Relaxed structures from a DFT study of CHCH2CHC adsorbed on Ru(0001)

They can include metastable forms and reference structures, such as a clean host or a free molecule. Learned potentials proposed many of the starting structures, and made any amorphous part.

A slab (C4H4Ru64), relaxed in rev-vdW-DF2 with the first 32 atoms held:
72
Lattice="10.8425 0 0 -5.4212 9.3898 0 0 0 22.5" pbc="T T F"
Ru 0 1.565 6
Ru 2.711 1.565 6
Ru 5.421 1.565 6
Ru 8.132 1.565 6
Ru -1.355 3.912 6
Ru 1.355 3.912 6
Ru 4.066 3.912 6
Ru 6.777 3.912 6
Ru -2.711 6.26 6
Ru 0 6.26 6
Ru 2.711 6.26 6
Ru 5.421 6.26 6
Ru -4.066 8.607 6
Ru -1.355 8.607 6
Ru 1.355 8.607 6
Ru 4.066 8.607 6
Ru 1.355 0.783 8.138
Ru 4.066 0.783 8.138
Ru 6.777 0.783 8.138
Ru 9.487 0.783 8.138
Ru 0 3.13 8.138
Ru 2.711 3.13 8.138
Ru 5.421 3.13 8.138
Ru 8.132 3.13 8.138
Ru -1.355 5.477 8.138
Ru 1.355 5.477 8.138
Ru 4.066 5.477 8.138
Ru 6.777 5.477 8.138
Ru -2.711 7.825 8.138
Ru 0 7.825 8.138
Ru 2.711 7.825 8.138
Ru 5.421 7.825 8.138
Ru 2.724 6.266 10.239
Ru 1.358 8.609 10.248
Ru 4.07 8.611 10.249
Ru 0.003 1.557 10.274
Ru 2.724 1.561 10.271
Ru 5.421 1.563 10.267
Ru 8.141 1.557 10.269
Ru -1.35 3.906 10.267
Ru 1.359 3.915 10.287
Ru 4.067 3.906 10.26
Ru 6.781 3.907 10.271
Ru -2.698 6.257 10.273
Ru 0.012 6.253 10.285
Ru 5.428 6.262 10.28
Ru -4.054 8.605 10.277
Ru -1.352 8.601 10.275
Ru 1.391 0.798 12.328
Ru 4.077 0.777 12.33
Ru 6.753 0.776 12.323
Ru -0.016 3.104 12.336
Ru 2.71 3.087 12.326
Ru 5.418 3.146 12.326
Ru 8.137 3.119 12.336
Ru -1.351 5.466 12.332
Ru 6.783 5.459 12.334
Ru -2.699 7.815 12.334
Ru -0.019 7.838 12.333
Ru 9.503 0.863 12.418
Ru 4.119 5.419 12.378
Ru 1.372 5.481 12.377
Ru 2.66 7.812 12.423
Ru 5.463 7.79 12.401
C 4.023 8.694 13.633
C 2.923 6.299 13.833
H 1.998 5.713 14.234
C 4.637 7.889 14.604
C 3.791 6.707 15.034
H 5.4 8.275 15.289
H 4.4 5.864 15.405
H 3.142 7.024 15.877

A slab (C4H4Ru64), relaxed in rev-vdW-DF2 with the first 32 atoms held:
72
Lattice="10.8425 0 0 -5.4212 9.3898 0 0 0 22.5" pbc="T T F"
Ru 0 1.565 6
Ru 2.711 1.565 6
Ru 5.421 1.565 6
Ru 8.132 1.565 6
Ru -1.355 3.912 6
Ru 1.355 3.912 6
Ru 4.066 3.912 6
Ru 6.777 3.912 6
Ru -2.711 6.26 6
Ru 0 6.26 6
Ru 2.711 6.26 6
Ru 5.421 6.26 6
Ru -4.066 8.607 6
Ru -1.355 8.607 6
Ru 1.355 8.607 6
Ru 4.066 8.607 6
Ru 1.355 0.783 8.138
Ru 4.066 0.783 8.138
Ru 6.777 0.783 8.138
Ru 9.487 0.783 8.138
Ru 0 3.13 8.138
Ru 2.711 3.13 8.138
Ru 5.421 3.13 8.138
Ru 8.132 3.13 8.138
Ru -1.355 5.477 8.138
Ru 1.355 5.477 8.138
Ru 4.066 5.477 8.138
Ru 6.777 5.477 8.138
Ru -2.711 7.825 8.138
Ru 0 7.825 8.138
Ru 2.711 7.825 8.138
Ru 5.421 7.825 8.138
Ru 1.367 3.895 10.241
Ru 1.365 8.61 10.245
Ru 0.012 1.571 10.281
Ru 2.706 1.56 10.268
Ru 5.431 1.56 10.273
Ru 8.14 1.558 10.272
Ru -1.332 3.9 10.276
Ru 4.07 3.9 10.251
Ru 6.784 3.91 10.27
Ru -2.712 6.259 10.27
Ru -0.003 6.273 10.252
Ru 2.729 6.269 10.262
Ru 5.43 6.256 10.267
Ru -4.053 8.598 10.287
Ru -1.351 8.606 10.27
Ru 4.06 8.604 10.28
Ru 1.365 0.75 12.336
Ru 4.065 0.797 12.335
Ru 6.796 0.765 12.33
Ru 9.5 0.807 12.345
Ru 5.406 3.143 12.329
Ru 8.163 3.131 12.337
Ru -1.386 5.5 12.322
Ru 1.322 5.534 12.305
Ru 6.793 5.456 12.332
Ru -2.678 7.824 12.334
Ru -0.005 7.836 12.326
Ru 5.446 7.834 12.328
Ru -0.035 3.106 12.437
Ru 2.784 3.103 12.411
Ru 4.124 5.507 12.385
Ru 2.736 7.802 12.435
C 1.427 3.935 13.621
C 3.469 6.604 14.02
C 1.391 5.094 14.452
H 4.263 7.147 14.58
H 0.454 5.271 14.995
C 2.598 5.835 15.023
H 3.248 5.128 15.577
H 2.223 6.557 15.771

A slab (C4H4Ru64), relaxed in rev-vdW-DF2 with the first 32 atoms held:
72
Lattice="10.8425 0 0 -5.4212 9.3898 0 0 0 22.5" pbc="T T F"
Ru 0 1.565 6
Ru 2.711 1.565 6
Ru 5.421 1.565 6
Ru 8.132 1.565 6
Ru -1.355 3.912 6
Ru 1.355 3.912 6
Ru 4.066 3.912 6
Ru 6.777 3.912 6
Ru -2.711 6.26 6
Ru 0 6.26 6
Ru 2.711 6.26 6
Ru 5.421 6.26 6
Ru -4.066 8.607 6
Ru -1.355 8.607 6
Ru 1.355 8.607 6
Ru 4.066 8.607 6
Ru 1.355 0.783 8.138
Ru 4.066 0.783 8.138
Ru 6.777 0.783 8.138
Ru 9.487 0.783 8.138
Ru 0 3.13 8.138
Ru 2.711 3.13 8.138
Ru 5.421 3.13 8.138
Ru 8.132 3.13 8.138
Ru -1.355 5.477 8.138
Ru 1.355 5.477 8.138
Ru 4.066 5.477 8.138
Ru 6.777 5.477 8.138
Ru -2.711 7.825 8.138
Ru 0 7.825 8.138
Ru 2.711 7.825 8.138
Ru 5.421 7.825 8.138
Ru 5.421 1.571 10.246
Ru 0.013 1.561 10.278
Ru 2.72 1.563 10.26
Ru 8.143 1.561 10.274
Ru -1.354 3.919 10.271
Ru 1.358 3.909 10.266
Ru 4.073 3.9 10.273
Ru 6.786 3.906 10.261
Ru -2.705 6.252 10.269
Ru 0.008 6.255 10.268
Ru 2.718 6.256 10.27
Ru 5.429 6.254 10.265
Ru -4.057 8.608 10.264
Ru -1.343 8.614 10.279
Ru 1.366 8.6 10.275
Ru 4.076 8.604 10.265
Ru 9.503 0.783 12.332
Ru -0.031 3.144 12.328
Ru 8.169 3.149 12.325
Ru 4.064 5.441 12.334
Ru -1.354 5.494 12.326
Ru 1.368 5.48 12.335
Ru 6.766 5.466 12.333
Ru -2.698 7.787 12.326
Ru 0.004 7.778 12.333
Ru 2.723 7.816 12.327
Ru 5.436 7.839 12.331
Ru 1.273 0.737 12.406
Ru 6.805 0.759 12.363
Ru 2.69 3.217 12.408
Ru 5.463 3.205 12.409
Ru 4.073 0.73 12.456
C 2.562 1.645 13.639
C 5.495 1.686 13.766
H 6.533 1.153 14.104
C 3.41 1.047 14.592
H 3.086 0.147 15.124
C 4.677 1.739 15.064
H 4.505 2.772 15.407
H 5.159 1.175 15.877
